Relaxed structures from a DFT study of Mn substituting for Ru at the metastable form of the coincidence interface of RuAl(110) with O-terminated α-quartz SiO2(0001)

They can include metastable forms and reference structures, such as a clean host or a free molecule. Learned potentials proposed many of the starting structures, and made any amorphous part.

A periodic cell (Al66MnO72Ru65Si30, net moment 1.9 μB), relaxed in r2SCAN with the first 38 atoms held:
234
Lattice="0 8.4365 0 -14.9137 0 0 -0.3775 -0.368 24.6038" pbc="T T T"
Si -12.149 1.539 21.187
Si -7.109 1.477 21.15
Si -4.589 5.694 21.161
Si -9.642 5.775 21.164
Si -2.191 1.655 21.312
Si -14.53 5.957 21.252
O -5.841 2.028 22.003
O -3.254 6.054 22.018
O -13.243 0.809 22.143
O -10.845 1.827 22.109
O -10.687 4.999 22.146
O -5.65 5.104 22.238
O -13.221 6.101 22.187
O -8.434 6.204 22.179
O -8.008 0.705 22.294
O -0.905 1.721 22.322
O -3.345 1.263 22.426
O -0.666 5.483 22.448
Al -5.066 1.272 23.49
Al -14.29 1.354 23.508
Al -2.251 5.518 23.451
Ru -9.938 3.483 23.61
Ru -6.444 3.463 23.625
Al -11.145 5.762 23.739
Ru -9.379 7.643 23.668
Ru -12.75 7.711 23.694
Ru -3.587 7.673 23.72
Al -10.987 1.09 23.755
Al -8.199 1.656 23.828
Ru -0.695 3.489 23.822
Al -8.128 5.328 23.751
Al -14.022 5.457 23.793
Ru -6.732 7.784 23.785
Al -2.129 1.328 23.922
Ru -3.637 3.45 23.909
Al -5.231 5.747 23.873
Ru -0.716 7.587 23.914
Ru -12.616 3.34 23.998
Ru -6.235 1.715 1.11
Ru -12.246 1.82 1.058
Ru -3.236 5.909 1.118
Ru -9.241 5.957 1.143
Ru -9.255 1.727 1.189
Ru -0.244 1.702 1.208
Ru -3.334 1.761 1.192
Al -7.757 3.843 1.17
Ru -12.214 5.906 1.171
Ru -6.295 5.966 1.185
Ru -0.34 6.009 1.153
Al -10.737 8.05 1.159
Al -4.749 8.053 1.206
Al -1.736 3.818 1.304
Al -13.832 3.889 1.343
Al -10.62 3.868 1.321
Al -4.842 3.867 1.259
Al -13.65 8.06 1.261
Al -7.777 8.066 1.264
Al -1.854 8.105 1.287
Al -13.682 1.732 3.33
Al -10.761 1.744 3.307
Al -7.725 1.715 3.296
Al -4.803 1.744 3.317
Al -1.788 1.724 3.308
Ru -12.225 3.849 3.338
Ru -9.211 3.827 3.348
Ru -3.277 3.835 3.325
Ru -6.29 3.854 3.31
Al -10.715 5.944 3.305
Al -4.741 5.944 3.27
Al -13.728 5.956 3.313
Al -7.787 5.973 3.301
Al -1.791 5.959 3.314
Ru -12.208 8.055 3.303
Ru -9.266 8.074 3.311
Ru -6.248 8.053 3.318
Ru -3.295 8.066 3.324
Ru -0.281 8.062 3.328
Ru -0.306 3.836 3.391
Ru -9.249 1.744 5.431
Ru -6.252 1.746 5.446
Ru -3.282 1.73 5.422
Ru -0.283 1.733 5.428
Al -10.762 3.835 5.445
Al -4.752 3.842 5.394
Ru -12.222 5.946 5.427
Ru -9.247 5.936 5.437
Ru -6.252 5.943 5.383
Ru -0.303 5.942 5.432
Ru -3.263 5.956 5.415
Al -13.71 8.05 5.445
Al -10.751 8.056 5.418
Al -7.755 8.065 5.408
Al -4.758 8.066 5.425
Al -1.774 8.063 5.417
Ru -12.227 1.722 5.456
Al -13.684 3.838 5.473
Al -7.74 3.839 5.454
Al -1.805 3.837 5.475
Al -4.76 5.97 7.439
Al -7.737 1.721 7.525
Al -1.794 1.748 7.485
Ru -3.321 3.841 7.55
Al -13.735 5.944 7.502
Al -10.746 5.931 7.531
Al -7.693 5.966 7.467
Ru -9.288 8.047 7.505
Ru -0.319 8.047 7.55
Ru -6.218 8.082 7.507
Ru -3.231 8.062 7.526
Al -13.728 1.716 7.571
Al -10.757 1.73 7.552
Al -4.728 1.725 7.598
Ru -12.216 3.83 7.635
Ru -9.217 3.833 7.581
Ru -6.224 3.819 7.557
Ru -0.273 3.83 7.553
Al -1.785 5.939 7.589
Ru -12.227 8.04 7.574
Al -7.797 8.083 9.372
Al -1.795 3.968 9.491
Al -13.746 8.066 9.548
Ru -7.688 3.97 9.613
Al -4.639 8.171 9.562
Ru -9.264 1.708 9.68
Al -13.776 3.753 9.697
Al -10.592 3.814 9.707
Al -4.807 3.772 9.717
Ru -12.293 5.894 9.736
Ru -3.436 5.947 9.683
Ru -9.176 5.965 9.671
Ru -6.132 6.043 9.673
Al -10.821 8.038 9.675
Al -1.793 7.951 9.665
Ru -12.25 1.692 9.831
Ru -6.279 1.679 9.823
Ru -0.424 1.721 9.768
Ru -3.117 1.779 9.815
Ru -0.203 5.933 9.825
Mn -6.571 8.14 11.496
Ru -10.677 5.861 11.596
Ru -9.125 7.952 11.568
Al -7.791 2.546 11.654
Ru -12.049 3.706 11.702
Al -1.902 5.726 11.696
Al -13.943 1.253 11.831
Al -4.635 1.658 11.805
Ru -10.69 1.796 11.794
Al -1.351 2.69 11.828
Al -7.47 5.734 11.867
Al -13.516 6.357 12.073
O -2.179 4.093 12.698
O -5.051 0.195 12.792
O -7.412 4.212 12.789
O -14.408 8.119 12.772
O -13.519 4.729 12.945
O -10.288 0.251 13.068
O -8.882 2.352 13.1
O -14.813 2.458 13.067
O -4.46 2.808 13.089
O -12.042 6.757 13.089
O -1.764 6.77 13.073
O -6.768 6.83 13.171
Si -3.383 3.712 13.809
Si -0.764 7.76 13.805
Si -13.996 3.583 13.984
Si -8.348 3.593 13.987
Si -11.214 7.768 14.028
Si -5.883 7.915 13.999
O -1.611 0.592 14.377
O -4.09 5.006 14.441
O -9.47 4.609 14.543
O -6.877 0.562 14.668
O -12.243 0.288 14.821
O -12.811 2.839 14.829
O -2.62 2.927 14.998
O -14.922 4.379 15.038
O -10.233 7.04 15.094
O -14.964 7.052 15.077
O -7.433 3.098 15.218
O -4.949 7.328 15.164
Si -2.031 1.567 15.608
Si -12.233 1.611 15.737
Si -9.599 5.709 15.74
Si -4.433 5.908 15.729
Si -7.027 1.659 15.836
Si -14.597 5.721 15.89
O -10.729 1.883 16.28
O -13.036 5.803 16.295
O -8.129 5.956 16.363
O -0.709 1.924 16.454
O -3.125 0.94 16.624
O -5.625 1.841 16.6
O -3.077 6.143 16.565
O -5.585 5.267 16.678
O -8.206 1.176 16.821
O -10.579 5.178 16.914
O -13.166 1.315 17.022
O -0.553 5.617 17.233
Si -9.672 1.43 17.439
Si -7.005 5.482 17.438
Si -4.446 1.233 17.512
Si -12.041 5.487 17.531
Si -14.643 1.471 17.643
Si -2.078 5.668 17.73
O -10.096 0.034 18.136
O -4.905 -0.161 18.173
O -7.44 4.102 18.172
O -2.483 4.196 18.233
O -15.178 0.082 18.27
O -12.566 4.183 18.323
O -9.593 2.614 18.534
O -6.887 6.637 18.565
O -12.005 6.737 18.556
O -4.17 2.283 18.712
O -14.607 2.584 18.813
O -2.113 6.722 18.954
Si -8.511 3.563 19.272
Si -5.932 7.715 19.289
Si -11.044 7.824 19.276
Si -3.413 3.537 19.366
Si -13.569 3.638 19.464
Si -1.126 7.882 19.476
O -6.795 0.481 19.919
O -11.914 0.585 19.908
O -4.427 4.64 19.941
O -9.248 4.83 19.924
O -14.428 4.845 20.102
O -2.065 0.553 20.165
O -7.82 2.751 20.471
O -10.222 7.122 20.471
O -5.111 7.064 20.501
O -12.733 2.946 20.647
O -2.495 3.066 20.618
O -15.023 7.332 20.597

A periodic cell (Al66MnO72Ru65Si30, net moment 3.9 μB), relaxed in r2SCAN with the first 38 atoms held:
234
Lattice="0 8.4365 0 -14.9137 0 0 -0.3775 -0.368 24.6038" pbc="T T T"
Si -12.149 1.539 21.187
Si -7.109 1.477 21.15
Si -4.589 5.694 21.161
Si -9.642 5.775 21.164
Si -2.191 1.655 21.312
Si -14.53 5.957 21.252
O -5.841 2.028 22.003
O -3.254 6.054 22.018
O -13.243 0.809 22.143
O -10.845 1.827 22.109
O -10.687 4.999 22.146
O -5.65 5.104 22.238
O -13.221 6.101 22.187
O -8.434 6.204 22.179
O -8.008 0.705 22.294
O -0.905 1.721 22.322
O -3.345 1.263 22.426
O -0.666 5.483 22.448
Al -5.066 1.272 23.49
Al -14.29 1.354 23.508
Al -2.251 5.518 23.451
Ru -9.938 3.483 23.61
Ru -6.444 3.463 23.625
Al -11.145 5.762 23.739
Ru -9.379 7.643 23.668
Ru -12.75 7.711 23.694
Ru -3.587 7.673 23.72
Al -10.987 1.09 23.755
Al -8.199 1.656 23.828
Ru -0.695 3.489 23.822
Al -8.128 5.328 23.751
Al -14.022 5.457 23.793
Ru -6.732 7.784 23.785
Al -2.129 1.328 23.922
Ru -3.637 3.45 23.909
Al -5.231 5.747 23.873
Ru -0.716 7.587 23.914
Ru -12.616 3.34 23.998
Ru -6.237 1.716 1.111
Ru -12.243 1.822 1.061
Ru -3.236 5.909 1.115
Ru -9.24 5.959 1.143
Ru -9.255 1.728 1.191
Ru -0.242 1.703 1.206
Ru -3.335 1.764 1.191
Al -7.757 3.844 1.172
Ru -12.212 5.908 1.17
Ru -6.296 5.968 1.186
Ru -0.336 6.01 1.15
Al -10.735 8.051 1.161
Al -4.75 8.055 1.205
Al -1.733 3.82 1.303
Al -13.828 3.89 1.342
Al -10.618 3.87 1.323
Al -4.844 3.869 1.259
Al -13.646 8.063 1.263
Al -7.778 8.068 1.265
Al -1.854 8.107 1.284
Al -13.677 1.734 3.332
Al -10.753 1.747 3.317
Al -7.729 1.718 3.305
Al -4.805 1.746 3.317
Al -1.784 1.727 3.305
Ru -3.277 3.836 3.32
Ru -12.22 3.852 3.341
Ru -6.291 3.854 3.312
Al -10.71 5.947 3.305
Al -4.742 5.946 3.267
Al -13.719 5.962 3.311
Al -7.79 5.975 3.303
Al -1.792 5.961 3.303
Ru -12.202 8.06 3.307
Ru -9.264 8.078 3.317
Ru -6.25 8.057 3.318
Ru -3.295 8.069 3.318
Ru -0.281 8.065 3.323
Ru -9.21 3.83 3.352
Ru -0.3 3.841 3.389
Ru -3.281 1.734 5.414
Ru -0.278 1.74 5.424
Al -4.75 3.847 5.386
Ru -9.248 5.939 5.445
Ru -0.305 5.947 5.414
Ru -12.211 5.958 5.427
Ru -6.254 5.951 5.379
Ru -3.258 5.96 5.404
Al -13.712 8.058 5.433
Al -10.737 8.066 5.434
Al -7.765 8.07 5.417
Al -4.752 8.069 5.419
Al -1.776 8.07 5.412
Ru -12.22 1.731 5.464
Ru -6.252 1.745 5.455
Ru -9.248 1.754 5.453
Al -13.674 3.846 5.475
Al -10.757 3.843 5.455
Al -7.74 3.844 5.458
Al -1.8 3.84 5.462
Al -4.751 5.969 7.418
Al -7.746 1.742 7.543
Al -1.791 1.754 7.476
Ru -6.213 3.824 7.541
Ru -3.304 3.845 7.533
Ru -0.273 3.84 7.545
Al -13.752 5.958 7.462
Al -7.691 5.971 7.473
Ru -9.277 8.048 7.546
Ru -6.209 8.078 7.5
Ru -3.233 8.067 7.525
Ru -0.324 8.061 7.542
Al -13.725 1.733 7.568
Al -10.757 1.74 7.571
Al -4.72 1.734 7.589
Ru -9.208 3.859 7.602
Al -1.78 5.949 7.574
Al -10.733 5.954 7.558
Ru -12.242 8.047 7.566
Ru -12.201 3.863 7.653
Al -7.742 8.186 9.38
Al -1.788 3.977 9.485
Al -13.768 8.112 9.542
Ru -7.64 3.992 9.625
Al -10.856 8.032 9.639
Al -4.615 8.213 9.573
Ru -9.295 1.697 9.722
Al -13.798 3.735 9.678
Al -4.769 3.76 9.683
Al -10.547 3.867 9.723
Ru -12.4 5.911 9.71
Ru -3.416 5.947 9.659
Ru -6.074 6.029 9.67
Al -1.787 7.956 9.664
Ru -12.249 1.712 9.839
Ru -6.259 1.736 9.781
Ru -0.432 1.729 9.776
Ru -3.101 1.786 9.808
Ru -0.199 5.942 9.828
Ru -9.082 6.039 9.775
Ru -6.435 7.878 11.381
Ru -10.76 5.948 11.52
Al -7.799 2.554 11.638
Ru -12.102 3.789 11.665
Al -1.903 5.74 11.69
Mn -8.994 8.1 11.668
Al -13.909 1.272 11.841
Al -4.68 1.639 11.786
Al -1.316 2.717 11.837
Ru -10.782 1.866 11.86
Al -7.386 5.612 11.865
Al -13.529 6.415 12.105
O -2.178 4.103 12.697
O -5.08 0.191 12.823
O -7.33 4.145 12.848
O -14.406 8.124 12.78
O -13.52 4.781 12.976
O -10.181 0.21 13.066
O -8.931 2.393 13.073
O -14.787 2.485 13.075
O -4.446 2.79 13.065
O -12.023 6.806 13.074
O -1.766 6.779 13.073
O -6.817 6.754 13.233
Si -3.39 3.709 13.796
Si -0.771 7.772 13.807
Si -13.985 3.614 14
Si -8.352 3.582 14.001
Si -11.168 7.797 14.016
Si -5.944 7.898 14.008
O -1.612 0.612 14.367
O -4.112 5.002 14.422
O -9.451 4.637 14.528
O -6.943 0.539 14.673
O -12.202 0.345 14.77
O -12.797 2.881 14.85
O -2.63 2.938 14.998
O -14.929 4.393 15.05
O -10.244 7.045 15.117
O -14.973 7.07 15.083
O -4.99 7.32 15.166
O -7.494 3.061 15.257
Si -2.035 1.578 15.605
Si -12.221 1.633 15.733
Si -9.601 5.713 15.745
Si -4.454 5.9 15.717
Si -7.056 1.627 15.857
Si -14.607 5.738 15.898
O -10.721 1.893 16.295
O -13.046 5.82 16.302
O -8.137 5.959 16.38
O -0.714 1.932 16.453
O -3.127 0.94 16.616
O -5.633 1.811 16.579
O -3.094 6.138 16.55
O -5.595 5.249 16.671
O -8.206 1.141 16.868
O -10.588 5.165 16.907
O -13.171 1.299 16.997
O -0.567 5.633 17.236
Si -7.007 5.475 17.444
Si -4.45 1.228 17.504
Si -9.679 1.422 17.46
Si -12.046 5.482 17.53
Si -14.643 1.466 17.633
Si -2.096 5.675 17.723
O -10.118 0.025 18.14
O -4.902 -0.162 18.176
O -7.444 4.095 18.175
O -2.491 4.203 18.23
O -15.182 0.078 18.259
O -12.576 4.173 18.31
O -9.6 2.606 18.554
O -6.877 6.629 18.57
O -12.009 6.718 18.57
O -4.181 2.291 18.695
O -14.601 2.574 18.809
O -2.134 6.734 18.943
Si -8.514 3.561 19.279
Si -5.929 7.714 19.292
Si -11.057 7.815 19.285
Si -3.42 3.538 19.36
Si -13.57 3.633 19.462
Si -1.132 7.882 19.468
O -6.795 0.481 19.917
O -11.926 0.578 19.91
O -4.432 4.641 19.939
O -9.249 4.833 19.921
O -14.427 4.839 20.104
O -2.063 0.555 20.163
O -7.819 2.755 20.477
O -10.225 7.124 20.478
O -5.108 7.068 20.506
O -12.728 2.946 20.643
O -2.502 3.062 20.611
O -15.028 7.325 20.585

A periodic cell (Al66MnO72Ru65Si30, net moment 6.8 μB), relaxed in r2SCAN with the first 38 atoms held:
234
Lattice="0 8.4365 0 -14.9137 0 0 -0.3775 -0.368 24.6038" pbc="T T T"
Si -12.149 1.539 21.187
Si -7.109 1.477 21.15
Si -4.589 5.694 21.161
Si -9.642 5.775 21.164
Si -2.191 1.655 21.312
Si -14.53 5.957 21.252
O -5.841 2.028 22.003
O -3.254 6.054 22.018
O -13.243 0.809 22.143
O -10.845 1.827 22.109
O -10.687 4.999 22.146
O -5.65 5.104 22.238
O -13.221 6.101 22.187
O -8.434 6.204 22.179
O -8.008 0.705 22.294
O -0.905 1.721 22.322
O -3.345 1.263 22.426
O -0.666 5.483 22.448
Al -5.066 1.272 23.49
Al -14.29 1.354 23.508
Al -2.251 5.518 23.451
Ru -9.938 3.483 23.61
Ru -6.444 3.463 23.625
Al -11.145 5.762 23.739
Ru -9.379 7.643 23.668
Ru -12.75 7.711 23.694
Ru -3.587 7.673 23.72
Al -10.987 1.09 23.755
Al -8.199 1.656 23.828
Ru -0.695 3.489 23.822
Al -8.128 5.328 23.751
Al -14.022 5.457 23.793
Ru -6.732 7.784 23.785
Al -2.129 1.328 23.922
Ru -3.637 3.45 23.909
Al -5.231 5.747 23.873
Ru -0.716 7.587 23.914
Ru -12.616 3.34 23.998
Ru -6.234 1.714 1.11
Ru -12.247 1.817 1.059
Ru -3.234 5.906 1.117
Ru -9.241 5.957 1.143
Ru -9.254 1.724 1.187
Ru -0.243 1.7 1.208
Ru -3.334 1.758 1.192
Al -7.756 3.842 1.171
Ru -12.213 5.904 1.171
Ru -6.295 5.965 1.186
Ru -0.339 6.006 1.153
Al -10.737 8.049 1.159
Al -4.748 8.051 1.21
Al -1.736 3.816 1.304
Al -13.831 3.886 1.342
Al -10.618 3.865 1.322
Al -4.842 3.866 1.261
Al -13.651 8.058 1.264
Al -7.775 8.064 1.265
Al -1.852 8.102 1.287
Al -13.687 1.727 3.338
Al -10.766 1.738 3.295
Al -7.722 1.711 3.289
Al -4.798 1.74 3.316
Al -1.781 1.722 3.304
Ru -12.224 3.844 3.339
Ru -3.276 3.831 3.327
Ru -6.29 3.853 3.315
Al -10.715 5.939 3.305
Al -4.737 5.942 3.273
Al -13.727 5.952 3.314
Al -7.786 5.969 3.302
Al -1.789 5.954 3.315
Ru -12.209 8.049 3.305
Ru -6.246 8.048 3.321
Ru -9.266 8.07 3.31
Ru -3.287 8.062 3.325
Ru -0.283 8.057 3.334
Ru -9.209 3.822 3.351
Ru -0.303 3.833 3.391
Ru -9.26 1.739 5.413
Ru -6.251 1.742 5.435
Ru -3.262 1.731 5.414
Ru -0.291 1.727 5.44
Al -10.762 3.832 5.447
Al -4.754 3.838 5.399
Ru -12.222 5.94 5.429
Ru -9.247 5.926 5.437
Ru -6.249 5.942 5.383
Ru -0.3 5.938 5.435
Ru -3.257 5.951 5.418
Al -13.711 8.047 5.446
Al -10.747 8.045 5.42
Al -7.758 8.059 5.405
Al -4.741 8.063 5.421
Al -1.781 8.056 5.438
Ru -12.22 1.714 5.454
Al -13.68 3.829 5.473
Al -7.739 3.836 5.466
Al -1.8 3.835 5.474
Al -4.754 5.969 7.444
Al -7.773 1.717 7.463
Al -4.696 1.727 7.521
Al -1.801 1.736 7.535
Ru -3.317 3.841 7.547
Ru -0.272 3.827 7.545
Al -13.727 5.934 7.513
Al -10.74 5.926 7.542
Al -7.7 5.95 7.466
Ru -9.278 8.038 7.508
Ru -6.204 8.106 7.506
Al -13.725 1.71 7.556
Al -10.75 1.715 7.564
Ru -12.205 3.822 7.633
Ru -9.233 3.823 7.599
Ru -6.223 3.811 7.591
Al -1.776 5.94 7.595
Ru -12.226 8.03 7.568
Ru -0.315 8.044 7.556
Ru -3.246 8.062 7.558
Al -7.76 7.947 9.348
Al -1.786 3.916 9.49
Ru -7.677 3.886 9.629
Ru -6.14 5.975 9.644
Al -13.734 8.04 9.559
Al -4.691 8.082 9.645
Ru -9.189 1.67 9.682
Mn -6.268 1.706 9.711
Al -13.765 3.758 9.686
Al -10.592 3.767 9.744
Al -4.748 3.84 9.737
Ru -9.184 5.918 9.708
Ru -3.373 5.948 9.677
Al -10.823 8.014 9.667
Al -1.789 7.994 9.681
Ru -12.256 1.673 9.791
Ru -0.37 1.715 9.757
Ru -3.263 1.757 9.846
Ru -12.272 5.874 9.763
Ru -0.208 5.926 9.817
Ru -6.846 0.104 11.444
Ru -10.661 5.84 11.634
Ru -9.152 7.994 11.584
Ru -12.117 3.659 11.702
Al -1.884 5.684 11.711
Ru -10.753 1.754 11.788
Al -7.877 2.45 11.756
Al -1.443 2.593 11.803
Al -13.932 1.282 11.861
Al -4.54 1.545 11.928
Al -7.276 5.769 11.907
Al -13.493 6.355 12.095
O -2.224 4.053 12.676
O -7.452 4.155 12.714
O -5.064 0.067 12.771
O -14.401 8.113 12.776
O -13.557 4.712 12.931
O -10.32 0.23 13.078
O -14.871 2.442 13.082
O -1.731 6.731 13.081
O -9.056 2.431 13.158
O -4.479 2.736 13.179
O -12.041 6.716 13.152
O -6.817 6.679 13.364
Si -3.395 3.694 13.83
Si -0.757 7.752 13.811
Si -14.045 3.574 13.98
Si -8.389 3.644 13.979
Si -5.927 7.858 13.997
Si -11.239 7.769 14.066
O -1.636 0.575 14.366
O -4.1 4.999 14.44
O -9.443 4.732 14.521
O -6.872 0.567 14.65
O -12.279 0.309 14.816
O -12.854 2.849 14.838
O -2.594 2.937 15.011
O -14.95 4.399 15.031
O -14.961 7.071 15.098
O -7.455 3.117 15.186
O -10.251 7.108 15.166
O -4.942 7.344 15.173
Si -2.033 1.557 15.605
Si -12.254 1.627 15.739
Si -4.441 5.918 15.725
Si -7.038 1.674 15.802
Si -9.591 5.769 15.768
Si -14.603 5.726 15.896
O -10.746 1.896 16.274
O -13.04 5.795 16.297
O -0.702 1.897 16.443
O -8.133 5.998 16.413
O -3.136 0.948 16.62
O -5.641 1.858 16.586
O -3.076 6.136 16.56
O -5.588 5.273 16.68
O -8.219 1.195 16.791
O -10.578 5.179 16.911
O -13.163 1.319 17.038
O -0.553 5.618 17.242
Si -9.679 1.44 17.423
Si -4.465 1.243 17.497
Si -12.039 5.486 17.53
Si -6.998 5.487 17.455
Si -14.645 1.466 17.647
Si -2.082 5.666 17.729
O -10.095 0.044 18.131
O -4.918 -0.151 18.165
O -7.439 4.1 18.172
O -2.484 4.195 18.236
O -15.177 0.08 18.279
O -12.564 4.184 18.326
O -9.596 2.617 18.527
O -6.87 6.621 18.601
O -12.001 6.74 18.552
O -4.184 2.289 18.703
O -14.617 2.59 18.809
O -2.12 6.722 18.953
Si -8.512 3.561 19.269
Si -5.921 7.718 19.297
Si -11.039 7.828 19.27
Si -3.421 3.536 19.362
Si -13.572 3.637 19.462
Si -1.132 7.879 19.478
O -6.791 0.479 19.924
O -11.911 0.583 19.91
O -4.431 4.641 19.941
O -9.248 4.826 19.927
O -14.428 4.845 20.103
O -2.069 0.551 20.168
O -7.824 2.748 20.47
O -10.218 7.122 20.467
O -5.09 7.076 20.508
O -12.739 2.942 20.646
O -2.504 3.063 20.617
O -15.03 7.331 20.603

A slab (Al66MnO72Ru65Si30, net moment 8.2 μB), relaxed in r2SCAN with the first 38 atoms held:
234
Lattice="0 8.4365 0 -14.9137 0 0 0 0 36.83" pbc="T T F"
Si -7.109 1.477 15.143
Si -12.149 1.539 15.18
Si -4.589 5.694 15.153
Si -9.642 5.775 15.157
Si -14.53 5.957 15.245
Si -2.191 1.655 15.305
O -5.841 2.028 15.995
O -3.254 6.054 16.011
O -13.243 0.809 16.136
O -10.845 1.827 16.102
O -10.687 4.999 16.139
O -5.65 5.104 16.231
O -13.221 6.101 16.18
O -8.434 6.204 16.172
O -8.008 0.705 16.287
O -0.905 1.721 16.315
O -3.345 1.263 16.419
O -0.666 5.483 16.441
Al -2.251 5.518 17.443
Al -5.066 1.272 17.483
Al -14.29 1.354 17.501
Ru -9.938 3.483 17.603
Ru -6.444 3.463 17.618
Al -10.987 1.09 17.748
Al -8.128 5.328 17.744
Al -11.145 5.762 17.732
Ru -9.379 7.643 17.661
Ru -12.75 7.711 17.687
Ru -3.587 7.673 17.713
Al -8.199 1.656 17.82
Ru -0.695 3.489 17.815
Al -14.022 5.457 17.786
Ru -6.732 7.784 17.778
Al -2.129 1.328 17.915
Ru -3.637 3.45 17.902
Al -5.231 5.747 17.865
Ru -0.716 7.587 17.907
Ru -12.616 3.34 17.99
O -3.821 2.892 6.539
O -10.696 7.762 6.498
O -8.731 2.831 6.587
O -1.264 7.032 6.573
O -6.333 7.065 6.594
O -13.5 3.032 6.667
O -4.758 2.113 7.599
O -12.021 5.124 7.565
O -2.284 6.344 7.617
O -9.63 2.011 7.65
O -7.227 6.278 7.686
O -12.546 6.459 7.765
Si -13.15 3.914 7.931
Si -11.301 7.564 7.981
Si -8.737 3.277 8.14
Si -3.821 3.35 8.089
Si -6.303 7.538 8.138
Si -1.307 7.549 8.105
O -1.892 0.549 8.483
O -12.092 0.378 8.632
O -4.467 4.714 8.588
O -6.962 0.453 8.653
O -9.455 4.586 8.673
O -14.402 4.666 8.665
O -12.46 2.996 9.101
O -7.486 2.982 9.123
O -2.606 3.001 9.09
O -10.189 7.081 9.075
O -5.052 7.221 9.111
O -0.148 7.215 9.167
Si -12.057 1.571 9.707
Si -2.03 1.615 9.683
Si -4.547 5.823 9.748
Si -6.998 1.593 9.786
Si -14.495 5.815 9.77
Si -9.589 5.758 9.76
O -10.56 1.696 10.328
O -0.614 1.91 10.382
O -8.135 6.031 10.436
O -5.544 1.826 10.461
O -13.072 6.062 10.488
O -3.117 6.085 10.458
O -3.047 1.03 10.809
O -8.039 1.14 10.941
O -13.062 1.201 10.947
O -5.605 5.308 10.86
O -0.61 5.371 10.947
O -10.582 5.279 10.955
Si -9.539 1.323 11.506
Si -4.471 1.254 11.524
Si -7.06 5.506 11.523
Si -14.528 1.446 11.557
Si -12.03 5.562 11.597
Si -2.06 5.599 11.58
O -4.973 8.287 12.148
O -7.488 4.095 12.197
O -2.527 4.18 12.199
O -9.949 8.375 12.235
O -0.193 0.1 12.255
O -12.524 4.219 12.346
O -9.568 2.526 12.597
O -4.301 2.311 12.748
O -14.514 2.569 12.732
O -6.953 6.622 12.694
O -11.963 6.725 12.719
O -2.001 6.704 12.778
Si -8.537 3.542 13.298
Si -3.448 3.535 13.341
Si -5.947 7.715 13.303
Si -10.984 7.83 13.34
Si -13.545 3.64 13.443
Si -1.098 7.883 13.409
O -6.798 0.495 13.922
O -11.862 0.619 13.9
O -4.43 4.652 13.942
O -9.295 4.821 13.919
O -14.432 4.823 14.111
O -2.048 0.527 14.165
O -7.826 2.78 14.527
O -5.089 7.087 14.512
O -2.517 3.05 14.592
O -10.2 7.173 14.586
O -0.129 7.316 14.581
O -12.749 2.947 14.667
Ru -6.614 1.346 19.708
Ru -12.629 1.454 19.654
Ru -3.618 5.541 19.722
Ru -9.618 5.59 19.742
Ru -0.626 1.334 19.805
Ru -9.633 1.36 19.78
Ru -3.714 1.392 19.791
Al -8.133 3.476 19.764
Ru -12.594 5.538 19.767
Ru -6.675 5.599 19.784
Ru -0.726 5.64 19.751
Al -11.116 7.682 19.751
Al -5.127 7.685 19.806
Al -14.215 3.522 19.937
Al -10.998 3.501 19.915
Al -5.221 3.5 19.857
Al -2.125 3.45 19.9
Al -14.034 7.692 19.857
Al -8.156 7.697 19.858
Al -2.238 7.736 19.886
Al -8.111 1.347 21.875
Al -14.08 1.365 21.923
Al -11.136 1.378 21.882
Al -5.174 1.373 21.913
Al -2.177 1.356 21.901
Ru -12.608 3.482 21.933
Ru -9.585 3.466 21.941
Ru -6.669 3.483 21.918
Ru -3.668 3.469 21.936
Al -14.115 5.589 21.904
Al -11.095 5.575 21.9
Al -8.158 5.605 21.906
Al -5.136 5.576 21.881
Al -2.181 5.59 21.927
Ru -12.589 7.689 21.894
Ru -9.648 7.702 21.903
Ru -6.632 7.687 21.914
Ru -3.679 7.691 21.929
Ru -0.671 7.692 21.928
Ru -0.696 3.472 21.984
Ru -12.602 1.363 24.009
Ru -9.63 1.375 24.001
Ru -6.645 1.372 24.017
Ru -3.658 1.362 24.025
Ru -0.69 1.366 24.026
Al -11.115 3.477 24.034
Al -5.152 3.47 24.036
Ru -12.609 5.577 24.009
Ru -9.624 5.576 24.038
Ru -6.643 5.572 24.016
Ru -3.671 5.586 24.028
Ru -0.682 5.577 24.036
Al -14.094 7.69 24.028
Al -11.13 7.687 24.015
Al -8.144 7.693 23.999
Al -5.151 7.694 24.024
Al -2.166 7.685 24.034
Al -14.088 3.47 24.061
Al -8.128 3.476 24.068
Al -2.195 3.476 24.077
Al -14.109 1.357 26.103
Al -11.123 1.372 26.094
Al -8.125 1.357 26.073
Al -5.151 1.369 26.119
Al -14.084 5.577 26.123
Al -11.134 5.578 26.117
Al -8.118 5.595 26.141
Al -5.168 5.575 26.121
Ru -12.617 7.695 26.136
Ru -9.657 7.701 26.109
Ru -6.629 7.689 26.1
Ru -3.658 7.695 26.13
Ru -0.681 7.681 26.145
Al -2.18 1.366 26.155
Ru -12.582 3.46 26.156
Ru -9.58 3.481 26.215
Ru -6.673 3.474 26.205
Ru -3.693 3.469 26.169
Ru -0.682 3.469 26.162
Al -2.196 5.572 26.163
Al -8.157 7.717 28.056
Ru -9.649 1.359 28.21
Ru -6.656 1.358 28.225
Al -14.085 3.453 28.193
Al -2.161 3.481 28.187
Ru -9.663 5.633 28.25
Al -14.069 7.683 28.214
Al -11.201 7.685 28.245
Al -5.11 7.675 28.181
Al -2.205 7.673 28.178
Ru -0.659 1.324 28.319
Ru -12.592 1.371 28.266
Al -11.031 3.493 28.282
Al -5.23 3.481 28.298
Ru -3.717 5.55 28.302
Ru -12.603 5.561 28.287
Ru -6.622 5.645 28.326
Ru -0.646 5.596 28.304
Ru -3.699 1.395 28.353
Ru -8.096 3.514 28.433
Al -2.182 5.566 30.129
Al -5.229 0.985 30.226
Al -2.157 1.358 30.166
Al -8.181 1.577 30.221
Ru -6.924 7.617 30.164
Ru -9.476 7.757 30.231
Ru -11.058 1.224 30.262
Al -14.096 1.669 30.268
Ru -12.434 3.399 30.337
Al -14.081 5.196 30.258
Al -8.234 5.339 30.257
Mn -11.152 5.724 30.363
